Relaxed structures from a DFT study of interstitial H near the interface of GeO2 on Ge(001)

They can include metastable forms and reference structures, such as a clean host or a free molecule. Learned potentials proposed many of the starting structures, and made any amorphous part.

A periodic cell (Ge124H7O63, charge -1), relaxed in r2SCAN:
194
Lattice="11.3532 0 0 0 11.3532 0 0.4811 -0.3806 28.5721" pbc="T T T"
O 5.032 4.853 0.12
H 4.399 9.257 0.06
O 5.833 0.525 0.657
O 3.192 2.838 0.829
O 8.598 8.241 0.804
H 11.172 5.434 1.018
Ge 7.248 1.375 1.327
Ge 2.054 7.443 1.256
Ge 9.784 9.485 1.316
Ge 1.983 1.661 1.413
Ge 4.308 4.041 1.518
Ge 10.205 4.367 1.528
Ge 3.887 9.165 1.478
Ge 7.473 7.116 1.663
Ge 0.222 8.397 2.645
Ge 2.96 5.646 2.739
Ge 3.069 11.182 2.679
Ge 8.633 11.197 2.664
Ge 0.203 2.755 2.753
Ge 5.943 2.797 2.833
Ge 5.754 8.358 2.861
Ge 8.766 5.6 3.028
Ge 4.503 1.259 4.145
Ge 10.098 1.268 4.096
Ge 1.545 9.884 4.139
Ge 1.573 4.203 4.19
Ge 7.206 9.863 4.173
Ge 7.282 4.174 4.322
Ge 4.413 6.909 4.277
Ge 10.241 7.052 4.264
Ge 3.038 2.725 5.53
Ge 8.727 2.689 5.607
Ge 2.976 8.423 5.578
Ge 8.695 8.458 5.571
Ge 0.135 11.253 5.591
Ge 5.828 5.545 5.715
Ge 0.219 5.583 5.686
Ge 5.863 11.256 5.656
Ge 1.587 1.332 6.97
Ge 10.12 4.137 7.036
Ge 7.287 7.026 7.014
Ge 4.415 9.819 7.019
Ge 10.084 9.845 7.047
Ge 7.298 1.307 7.06
Ge 4.411 4.098 7.069
Ge 1.623 7.004 7.076
Ge 2.989 -0.098 8.399
Ge 0.195 2.726 8.445
Ge 8.681 5.576 8.414
Ge 5.853 8.413 8.447
Ge 8.689 -0.106 8.498
Ge 5.858 2.706 8.469
Ge 3.022 5.559 8.487
Ge 0.156 8.405 8.453
Ge 7.274 4.17 9.844
Ge 1.597 9.831 9.836
Ge 4.403 1.287 9.852
Ge 10.136 1.314 9.889
Ge 1.589 4.134 9.9
Ge 4.462 6.98 9.889
Ge 10.081 6.973 9.866
Ge 7.248 9.825 9.903
Ge 0.203 -0.136 11.286
Ge 5.78 -0.125 11.294
Ge 3.025 2.704 11.308
Ge 8.706 2.778 11.253
Ge 5.86 5.539 11.305
Ge 11.496 5.556 11.287
Ge 3.025 8.432 11.263
Ge 8.668 8.383 11.306
Ge 7.202 1.386 12.588
Ge 1.59 7.002 12.636
Ge 1.632 1.246 12.729
Ge 4.435 4.13 12.742
Ge 10.103 4.148 12.749
Ge 7.24 6.963 12.739
Ge 10.13 9.801 12.692
Ge 4.384 9.825 12.782
Ge 8.62 -0.05 13.899
Ge 11.563 2.667 14.089
Ge 2.969 5.583 14.065
Ge 11.589 8.377 14.133
Ge 5.854 2.702 14.173
Ge 8.68 5.586 14.172
Ge 5.777 8.352 14.162
Ge 2.998 -0.124 14.294
Ge 7.305 9.849 15.332
Ge 10.058 1.228 15.383
Ge 1.639 4.101 15.473
Ge 7.272 4.147 15.588
Ge 10.192 6.942 15.568
Ge 4.271 6.972 15.611
Ge 4.531 1.237 15.699
Ge 1.562 9.761 15.741
Ge 9.159 8.912 16.572
Ge 10.875 10.735 16.729
Ge 8.954 2.86 16.815
Ge 3.326 3.027 16.927
Ge 11.379 5.244 16.89
Ge 5.64 5.428 16.901
Ge 6.03 11.086 16.962
O 10.139 4.06 17.303
Ge 2.959 8.362 17.267
O 4.472 4.247 17.535
H 6.932 0.593 17.845
H 0.617 5.619 18.228
O 6.337 6.455 18.165
O 8.384 8.795 18.171
O 10.711 0.121 18.343
O 8.466 2.147 18.347
O 2.453 2.529 18.369
Ge 4.697 9.639 18.424
O 2.055 7.454 18.568
O 3.765 10.908 19.212
O 10.654 7.476 19.328
O 6.756 3.928 19.548
Ge 9.15 8.344 19.676
O 5.472 8.654 19.687
O 1.024 9.762 19.709
Ge 6.308 7.109 19.799
Ge 0.922 8.022 19.794
Ge 8.217 2.995 19.868
Ge 10.965 10.784 19.922
Ge 2.554 2.971 20.072
O 9.607 4.02 20.169
O 1.094 3.852 20.438
O 3.839 4.106 20.352
O 7.935 7.382 20.446
O 9.636 9.796 20.532
O 5.333 1.382 20.697
Ge 3.94 0.36 20.756
Ge 5.526 4.24 20.798
O 11.285 0.768 20.948
O 2.573 1.45 20.922
O 5.625 6.017 20.979
O 8.105 1.849 21.156
Ge 10.931 3.94 21.292
O 1.249 7.605 21.459
O 3.752 10.451 21.938
Ge 6.584 1.603 22.071
O 10.865 5.474 22.096
H 6.647 0.034 22.199
O 6.021 3.387 22.211
Ge 11.126 1.13 22.645
O 10.727 2.822 22.614
O 5.781 8.481 22.595
Ge 0.436 6.761 22.773
Ge 4.561 9.616 23.219
O 9.926 0.063 23.274
O 3.337 2.703 23.441
O 10.481 7.605 23.632
O 1.158 0.941 23.71
O 7.749 6.449 23.714
H 4.089 3.172 23.825
Ge 6.156 7.203 23.759
O 6.851 1.756 23.892
O 4.697 6.192 23.932
O 1.726 6.318 23.876
O 3.277 8.697 23.998
O 5.068 10.816 24.384
Ge 2.086 2.177 24.527
Ge 3.224 7.022 24.489
Ge 9.276 6.758 24.613
Ge 6.567 0.293 24.749
O 7.902 10.489 24.804
O 1.065 3.551 24.889
Ge 9.525 -0.197 24.963
O 10.096 5.287 25.122
O 6.045 8.227 25.192
O 10.518 9.847 25.556
H 9.625 1.048 25.816
O 2.837 1.467 25.944
Ge 11.299 4.328 25.96
O 8.769 7.669 26.041
O 3.103 6.835 26.238
O 6.403 0.792 26.435
Ge 7.12 8.05 26.531
O 1.756 10.139 26.54
O 10.433 3.038 26.797
O 11.779 7.741 26.944
Ge 11.534 9.466 26.892
Ge 2.68 0.158 27.069
O 0.93 5.127 27.185
O 6.433 6.638 27.305
Ge 1.766 6.674 27.378
O 6.909 9.471 27.532
O 4.198 10.816 27.592
Ge 5.948 10.961 27.606
O 8.144 4.36 27.654
Ge 9.389 3.239 28.203
Ge 6.981 5.427 28.438
O 10.815 9.946 28.426
O 1.775 0.733 28.462
O 8.643 1.663 28.53

A periodic cell (Ge124H7O63, charge -1), relaxed in r2SCAN:
194
Lattice="11.3532 0 0 0 11.3532 0 0.4811 -0.3806 28.5721" pbc="T T T"
O 5.017 4.883 0.11
H 4.393 9.238 0.076
O 5.891 0.469 0.56
O 3.175 2.862 0.827
O 8.588 8.259 0.84
H 11.137 5.464 1.059
Ge 7.241 1.357 1.294
Ge 2.039 7.468 1.32
Ge 9.768 9.5 1.344
Ge 1.964 1.686 1.406
Ge 4.299 4.067 1.503
Ge 3.872 9.183 1.494
Ge 10.176 4.389 1.56
Ge 7.431 7.125 1.621
Ge 0.202 8.419 2.677
Ge 3.046 11.203 2.677
Ge 8.617 11.212 2.678
Ge 0.188 2.774 2.758
Ge 5.926 2.792 2.798
Ge 2.955 5.658 2.756
Ge 5.737 8.366 2.863
Ge 8.713 5.623 3.024
Ge 4.486 1.275 4.135
Ge 10.084 1.287 4.101
Ge 1.561 4.217 4.195
Ge 1.529 9.907 4.151
Ge 7.189 9.871 4.176
Ge 7.254 4.171 4.308
Ge 4.404 6.923 4.288
Ge 10.202 7.064 4.264
Ge 3.027 2.74 5.529
Ge 8.708 2.706 5.604
Ge 2.962 8.441 5.581
Ge 8.676 8.475 5.577
Ge 0.12 11.274 5.599
Ge 5.844 11.272 5.648
Ge 5.814 5.549 5.713
Ge 0.194 5.6 5.678
Ge 1.576 1.352 6.971
Ge 10.101 4.155 7.032
Ge 7.27 7.035 7.01
Ge 4.399 9.84 7.017
Ge 10.068 9.862 7.048
Ge 7.28 1.322 7.054
Ge 4.394 4.113 7.071
Ge 1.6 7.021 7.07
Ge 2.975 -0.078 8.4
Ge 0.18 2.747 8.438
Ge 8.666 5.595 8.414
Ge 5.837 8.43 8.436
Ge 8.671 -0.087 8.493
Ge 5.844 2.722 8.467
Ge 3.003 5.578 8.48
Ge 11.493 8.424 8.452
Ge 7.26 4.189 9.842
Ge 1.583 9.85 9.834
Ge 4.389 1.309 9.852
Ge 10.122 1.334 9.878
Ge 1.572 4.155 9.893
Ge 4.442 7.005 9.876
Ge 10.065 6.993 9.865
Ge 7.233 9.838 9.894
Ge 8.699 2.796 11.246
Ge 5.768 -0.112 11.284
Ge 11.54 -0.113 11.275
Ge 3.008 2.729 11.304
Ge 5.843 5.569 11.29
Ge 11.482 5.576 11.28
Ge 8.654 8.407 11.305
Ge 3.012 8.451 11.259
Ge 7.201 1.392 12.569
Ge 1.571 7.024 12.628
Ge 1.613 1.267 12.721
Ge 4.415 4.171 12.725
Ge 10.096 4.167 12.744
Ge 7.222 6.985 12.731
Ge 10.12 9.827 12.687
Ge 4.372 9.845 12.776
Ge 8.617 -0.027 13.905
Ge 5.848 2.731 14.117
Ge 11.555 2.688 14.093
Ge 2.944 5.614 14.066
Ge 11.575 8.402 14.125
Ge 8.668 5.606 14.155
Ge 5.765 8.377 14.16
Ge 2.974 -0.107 14.28
Ge 7.301 9.867 15.332
Ge 10.056 1.252 15.399
Ge 1.619 4.132 15.485
Ge 7.256 4.153 15.548
Ge 4.51 1.298 15.628
Ge 4.237 7.019 15.609
Ge 10.17 6.971 15.551
Ge 1.541 9.781 15.743
Ge 9.152 8.932 16.587
Ge 10.862 10.752 16.747
Ge 8.946 2.898 16.809
Ge 5.633 5.455 16.825
Ge 6.005 -0.181 16.88
Ge 3.326 3.054 16.915
Ge 11.353 5.286 16.884
O 10.098 4.121 17.328
Ge 2.936 8.405 17.299
O 4.485 4.272 17.535
H 6.896 0.664 17.79
O 6.501 6.514 17.965
H 0.6 5.682 18.211
O 8.445 8.799 18.21
O 2.464 2.412 18.322
O 10.715 0.096 18.382
O 8.489 2.184 18.364
Ge 4.691 9.761 18.354
O 2.082 7.478 18.614
O 3.908 11.058 19.254
O 10.701 7.456 19.428
O 6.728 3.947 19.491
O 5.615 8.797 19.514
Ge 6.337 7.209 19.581
Ge 9.184 8.314 19.719
Ge 8.217 3.064 19.849
O 1.051 9.757 19.77
Ge 0.975 8.012 19.887
Ge 2.494 2.843 20.023
Ge 10.978 10.761 19.963
O 3.767 3.987 20.26
O 9.564 4.087 20.255
O 1.016 3.686 20.367
O 7.908 7.334 20.391
O 5.275 6.134 20.451
Ge 5.411 4.4 20.587
O 9.648 9.776 20.58
Ge 3.902 0.176 20.934
O 11.314 0.765 20.963
O 2.684 1.428 21.021
O 7.975 1.937 21.155
O 5.505 0.788 21.268
Ge 10.936 3.951 21.332
O 1.352 7.584 21.531
O 3.508 10.179 21.929
Ge 6.488 1.961 22.094
O 5.836 3.592 22.09
O 10.986 5.49 22.096
H 6.431 5.909 22.401
O 5.633 8.305 22.464
O 10.713 2.815 22.634
Ge 11.188 1.139 22.666
Ge 0.544 6.747 22.871
Ge 4.485 9.389 23.174
O 9.989 0.08 23.301
Ge 6.218 6.893 23.521
O 3.446 2.773 23.564
O 1.262 0.962 23.661
O 6.91 1.554 23.721
O 10.653 7.632 23.744
H 3.809 3.628 23.838
O 8.002 6.393 23.93
O 1.786 6.211 23.969
O 4.645 6.045 24.101
O 3.249 8.618 24.145
O 5.063 10.766 24.114
Ge 6.55 0.11 24.635
Ge 2.153 2.172 24.561
Ge 3.265 6.938 24.636
O 7.944 10.402 24.694
Ge 9.444 6.802 24.766
O 6.157 8.099 24.921
Ge 9.532 -0.224 24.967
O 1.117 3.502 24.977
O 10.305 5.35 25.276
O 10.591 9.882 25.562
H 9.514 1.01 25.841
O 2.876 1.351 25.922
Ge 11.411 4.308 26.088
O 8.867 7.746 26.17
O 6.361 0.692 26.283
Ge 7.121 7.976 26.339
O 3.104 6.864 26.394
O 1.771 10.033 26.658
O 10.49 3.018 26.866
Ge 11.513 9.417 26.942
O 11.731 7.687 27.047
Ge 2.663 0.101 27.097
O 6.431 6.577 27.158
O 1.054 5.062 27.328
O 6.796 9.379 27.369
Ge 1.764 6.673 27.497
Ge 5.943 10.901 27.524
O 4.197 10.814 27.622
O 8.137 4.327 27.655
Ge 9.396 3.238 28.227
Ge 6.967 5.445 28.36
O 10.771 9.956 28.443
O 1.759 0.75 28.457
O 8.662 1.652 28.524

A periodic cell (Ge124H7O63, charge -1), relaxed in r2SCAN:
194
Lattice="11.3532 0 0 0 11.3532 0 0.4811 -0.3806 28.5721" pbc="T T T"
H 4.367 9.273 0.012
O 5.004 4.895 0.106
O 5.898 0.636 0.458
O 3.17 2.863 0.812
O 8.614 8.215 0.788
H 11.205 5.484 1.07
Ge 7.277 1.364 1.268
Ge 2.064 7.419 1.266
Ge 9.793 9.469 1.286
Ge 1.989 1.657 1.391
Ge 3.884 9.167 1.436
Ge 4.314 4.041 1.495
Ge 10.23 4.394 1.511
Ge 7.468 7.106 1.634
Ge 0.226 8.391 2.63
Ge 8.63 11.181 2.63
Ge 0.206 2.754 2.726
Ge 2.974 5.633 2.744
Ge 3.075 11.18 2.657
Ge 5.96 2.78 2.784
Ge 5.75 8.359 2.825
Ge 8.76 5.596 3.008
Ge 4.514 1.259 4.115
Ge 10.092 1.266 4.063
Ge 1.549 9.885 4.118
Ge 7.206 9.855 4.147
Ge 1.573 4.195 4.176
Ge 10.235 7.05 4.245
Ge 7.277 4.164 4.294
Ge 4.421 6.918 4.262
Ge 3.045 2.722 5.509
Ge 8.726 2.688 5.582
Ge 2.979 8.428 5.562
Ge 8.694 8.458 5.553
Ge 0.134 11.257 5.566
Ge 5.869 11.258 5.63
Ge 5.833 5.546 5.693
Ge 0.218 5.583 5.665
Ge 1.59 1.333 6.949
Ge 7.298 1.309 7.04
Ge 4.412 4.103 7.048
Ge 10.118 4.139 7.015
Ge 7.289 7.026 6.996
Ge 4.417 9.828 7
Ge 10.084 9.851 7.025
Ge 1.621 7.008 7.056
Ge 2.991 -0.091 8.384
Ge 0.197 2.732 8.423
Ge 5.859 2.712 8.45
Ge 8.683 5.58 8.399
Ge 0.156 8.412 8.434
Ge 5.854 8.419 8.426
Ge 8.69 -0.1 8.479
Ge 3.022 5.565 8.467
Ge 4.401 1.301 9.839
Ge 7.273 4.177 9.829
Ge 1.597 9.838 9.82
Ge 10.137 1.322 9.869
Ge 1.586 4.144 9.882
Ge 4.459 6.992 9.868
Ge 10.081 6.982 9.851
Ge 7.248 9.832 9.885
Ge 8.71 2.788 11.236
Ge 3.024 8.44 11.249
Ge 0.202 -0.125 11.268
Ge 5.78 -0.115 11.276
Ge 3.021 2.721 11.297
Ge 5.857 5.553 11.285
Ge 11.496 5.567 11.274
Ge 8.668 8.395 11.293
Ge 7.209 1.393 12.568
Ge 1.587 7.015 12.628
Ge 1.624 1.261 12.715
Ge 4.428 4.158 12.728
Ge 10.102 4.159 12.738
Ge 7.237 6.974 12.722
Ge 10.132 9.815 12.68
Ge 4.383 9.838 12.766
Ge 8.626 -0.035 13.891
Ge 5.857 2.724 14.136
Ge 11.559 2.68 14.086
Ge 2.962 5.607 14.071
Ge 5.778 8.369 14.146
Ge 11.586 8.391 14.127
Ge 8.677 5.6 14.157
Ge 2.989 -0.11 14.274
Ge 7.31 9.86 15.317
Ge 10.054 1.244 15.39
Ge 1.626 4.12 15.478
Ge 4.524 1.275 15.649
Ge 7.261 4.162 15.568
Ge 4.259 7.022 15.612
Ge 10.181 6.96 15.559
Ge 1.552 9.784 15.737
Ge 9.158 8.931 16.577
Ge 10.871 10.755 16.746
Ge 8.939 2.88 16.812
Ge 6.024 -0.217 16.9
Ge 3.327 3.043 16.913
Ge 11.359 5.263 16.889
Ge 5.627 5.455 16.865
O 10.119 4.078 17.322
Ge 2.957 8.42 17.291
O 4.463 4.276 17.531
H 6.924 0.638 17.789
O 6.393 6.464 18.114
H 0.601 5.651 18.221
O 8.401 8.801 18.185
O 10.733 0.126 18.373
O 8.436 2.156 18.351
O 2.485 2.459 18.351
Ge 4.709 9.741 18.404
O 2.082 7.49 18.594
O 10.688 7.504 19.344
O 3.93 11.063 19.267
O 6.687 3.904 19.535
O 5.551 8.757 19.619
Ge 6.334 7.197 19.71
Ge 9.175 8.351 19.687
Ge 0.955 8.04 19.836
O 1.054 9.786 19.765
Ge 8.18 3.012 19.855
Ge 2.527 2.905 20.047
Ge 10.979 10.79 19.957
O 9.565 4.018 20.174
O 3.793 4.067 20.32
O 1.041 3.739 20.385
O 7.94 7.381 20.428
O 9.644 9.801 20.552
Ge 5.451 4.39 20.706
O 5.511 6.134 20.829
Ge 3.92 0.253 20.927
O 11.242 0.77 21.005
O 2.644 1.449 20.99
O 5.461 1.008 21.191
O 7.991 1.933 21.206
Ge 10.909 3.911 21.282
O 1.288 7.588 21.486
O 3.548 10.241 21.92
O 10.88 5.481 21.995
Ge 6.523 1.986 22.192
O 5.916 3.649 22.21
O 10.665 2.83 22.622
O 5.601 8.354 22.604
Ge 11.063 1.133 22.709
Ge 0.45 6.716 22.772
H 6.866 10.667 22.906
Ge 4.378 9.483 23.265
O 9.837 0.148 23.4
O 3.372 2.689 23.507
O 10.486 7.569 23.599
O 1.167 0.927 23.661
O 7.736 6.439 23.71
O 6.789 1.618 23.837
Ge 6.121 7.16 23.798
O 1.705 6.149 23.858
H 4.035 3.228 23.958
O 4.703 6.09 23.999
O 3.119 8.527 24.033
Ge 6.623 -0.127 24.345
O 4.877 10.688 24.407
Ge 2.078 2.132 24.536
Ge 3.184 6.86 24.521
Ge 9.278 6.739 24.596
O 1.052 3.508 24.863
O 8.044 10.217 24.988
Ge 9.562 -0.302 25.097
O 10.112 5.259 25.063
O 6.067 8.228 25.189
O 10.784 9.849 25.477
Ge 11.292 4.295 25.932
H 9.645 0.893 26.017
O 2.768 1.404 25.958
O 8.827 7.641 26.04
O 6.471 0.584 26.078
O 3.092 6.652 26.262
Ge 7.178 8.068 26.512
O 10.408 3.014 26.748
O 1.917 9.96 26.698
Ge 11.632 9.388 26.898
O 11.796 7.653 26.956
Ge 2.74 0.091 27.086
O 0.897 5.047 27.205
O 6.495 6.606 27.221
Ge 1.762 6.576 27.416
Ge 6.043 10.98 27.416
O 6.893 9.41 27.588
O 4.291 10.883 27.61
O 8.118 4.298 27.665
Ge 9.428 3.246 28.187
Ge 6.981 5.424 28.402
O 10.809 9.896 28.374
O 1.797 0.687 28.455
O 8.785 1.645 28.559

A periodic cell (Ge124H7O63, net moment 1 μB), relaxed in r2SCAN:
194
Lattice="11.3532 0 0 0 11.3532 0 0.4811 -0.3806 28.5721" pbc="T T T"
O 5.026 4.853 0.084
H 4.397 9.235 0.078
O 5.91 0.388 0.613
O 3.18 2.836 0.813
O 8.586 8.255 0.798
H 11.129 5.44 1.038
Ge 7.243 1.343 1.313
Ge 2.052 7.459 1.306
Ge 9.778 9.484 1.316
Ge 1.968 1.675 1.427
Ge 4.302 4.047 1.486
Ge 3.879 9.181 1.498
Ge 10.172 4.37 1.555
Ge 7.43 7.127 1.596
Ge 2.964 5.642 2.742
Ge 0.203 8.401 2.661
Ge 3.048 11.192 2.691
Ge 8.64 11.2 2.67
Ge 0.189 2.767 2.764
Ge 5.92 2.779 2.802
Ge 5.746 8.359 2.859
Ge 8.706 5.614 3.004
Ge 4.489 1.262 4.144
Ge 10.094 1.272 4.105
Ge 1.53 9.886 4.148
Ge 1.567 4.21 4.193
Ge 7.202 9.863 4.169
Ge 7.257 4.161 4.302
Ge 4.412 6.909 4.279
Ge 10.201 7.048 4.251
Ge 3.029 2.729 5.531
Ge 8.712 2.695 5.6
Ge 2.969 8.424 5.577
Ge 8.682 8.461 5.572
Ge 0.127 11.257 5.601
Ge 5.855 11.258 5.649
Ge 5.819 5.536 5.71
Ge 0.196 5.59 5.673
Ge 1.581 1.337 6.971
Ge 10.107 4.141 7.03
Ge 7.276 7.022 7.007
Ge 4.406 9.824 7.016
Ge 10.072 9.847 7.048
Ge 7.287 1.311 7.054
Ge 4.399 4.102 7.069
Ge 1.604 7.008 7.067
Ge 2.982 -0.091 8.401
Ge 0.186 2.732 8.439
Ge 8.673 5.582 8.413
Ge 5.844 8.414 8.437
Ge 8.678 -0.1 8.493
Ge 5.849 2.711 8.466
Ge 3.006 5.564 8.478
Ge 0.146 8.411 8.452
Ge 7.265 4.177 9.842
Ge 1.587 9.837 9.836
Ge 4.396 1.297 9.853
Ge 10.129 1.319 9.88
Ge 1.579 4.14 9.895
Ge 4.447 6.988 9.877
Ge 10.073 6.981 9.866
Ge 7.24 9.825 9.894
Ge 8.704 2.784 11.244
Ge 0.19 -0.129 11.282
Ge 5.775 -0.124 11.283
Ge 3.016 2.716 11.309
Ge 5.847 5.553 11.295
Ge 11.491 5.564 11.281
Ge 3.017 8.438 11.258
Ge 8.663 8.396 11.307
Ge 7.21 1.378 12.568
Ge 1.58 7.013 12.632
Ge 1.621 1.251 12.723
Ge 4.424 4.153 12.738
Ge 10.101 4.154 12.74
Ge 7.23 6.973 12.73
Ge 10.123 9.813 12.702
Ge 4.379 9.832 12.772
Ge 8.615 -0.037 13.919
Ge 5.862 2.706 14.127
Ge 11.559 2.674 14.086
Ge 2.954 5.608 14.075
Ge 11.583 8.383 14.137
Ge 8.676 5.595 14.152
Ge 5.777 8.374 14.157
Ge 2.983 -0.127 14.283
Ge 10.064 1.242 15.401
Ge 7.294 9.862 15.355
Ge 1.614 4.123 15.476
Ge 7.277 4.135 15.549
Ge 4.521 1.265 15.64
Ge 4.258 7.024 15.612
Ge 10.169 6.955 15.559
Ge 1.553 9.767 15.756
Ge 9.154 8.924 16.59
Ge 8.963 2.885 16.823
Ge 5.638 5.432 16.808
Ge 10.873 10.747 16.753
Ge 6.009 -0.203 16.943
Ge 3.337 3.046 16.877
Ge 11.353 5.268 16.89
Ge 2.961 8.395 17.317
O 10.119 4.091 17.372
O 4.479 4.27 17.518
H 6.907 0.657 17.83
O 6.481 6.438 18.035
H 0.623 5.675 18.203
O 8.421 8.775 18.215
O 2.546 2.416 18.332
O 10.742 0.119 18.383
O 8.465 2.158 18.369
Ge 4.693 9.738 18.448
O 2.133 7.442 18.641
O 10.718 7.458 19.381
O 3.887 10.982 19.406
O 6.648 3.864 19.511
Ge 6.415 7.149 19.618
Ge 9.224 8.335 19.703
O 5.554 8.696 19.655
O 1.085 9.744 19.714
Ge 8.166 3.016 19.853
Ge 0.987 8.003 19.859
Ge 11.031 10.766 19.947
Ge 2.502 2.972 19.984
O 0.967 3.736 20.251
O 9.491 4.06 20.269
O 3.729 4.174 20.285
O 7.965 7.374 20.435
Ge 5.407 4.399 20.648
O 9.697 9.787 20.567
O 5.538 6.138 20.755
Ge 3.826 0.282 21.015
O 11.408 0.729 20.984
O 2.703 1.602 21.034
O 7.924 1.903 21.178
Ge 10.916 3.926 21.274
O 5.46 0.744 21.427
H 5.392 8.796 21.441
O 1.302 7.623 21.533
O 10.96 5.472 22.023
O 3.275 10.44 22.147
Ge 6.469 1.964 22.156
O 5.814 3.595 22.152
O 5.538 8.763 22.41
O 10.76 2.803 22.594
Ge 11.217 1.123 22.676
Ge 0.476 6.732 22.823
O 9.987 0.086 23.293
Ge 4.293 9.633 23.321
O 3.465 2.729 23.581
Ge 6.257 6.829 23.572
O 1.26 0.952 23.715
O 10.493 7.535 23.653
O 6.877 1.597 23.794
H 3.87 3.561 23.864
O 7.873 6.039 23.95
O 1.741 6.224 23.914
O 4.633 6.016 23.951
O 3.217 8.595 24.183
O 4.988 10.822 24.384
Ge 2.16 2.171 24.593
Ge 3.239 6.887 24.58
Ge 6.543 0.168 24.732
Ge 9.354 6.647 24.696
O 7.91 10.43 24.677
O 6.146 8.105 24.844
Ge 9.529 -0.248 24.955
O 1.135 3.521 24.968
O 10.289 5.27 25.219
O 10.543 9.812 25.531
H 9.534 0.971 25.852
O 2.882 1.409 25.983
O 8.784 7.67 26.026
Ge 11.399 4.269 26.09
O 3.135 6.727 26.324
Ge 7.069 7.962 26.315
O 6.421 0.73 26.386
O 1.751 10.104 26.558
O 10.479 2.983 26.863
O 0.454 7.684 26.934
Ge 11.534 9.408 26.889
Ge 2.659 0.12 27.116
O 6.389 6.551 27.104
O 1.013 5.061 27.323
O 6.775 9.372 27.314
Ge 1.791 6.645 27.465
O 8.156 4.351 27.626
O 4.192 10.806 27.617
Ge 5.936 10.898 27.569
Ge 9.378 3.226 28.225
Ge 6.957 5.44 28.335
O 10.801 9.913 28.403
O 1.749 0.707 28.492
O 8.611 1.654 28.511
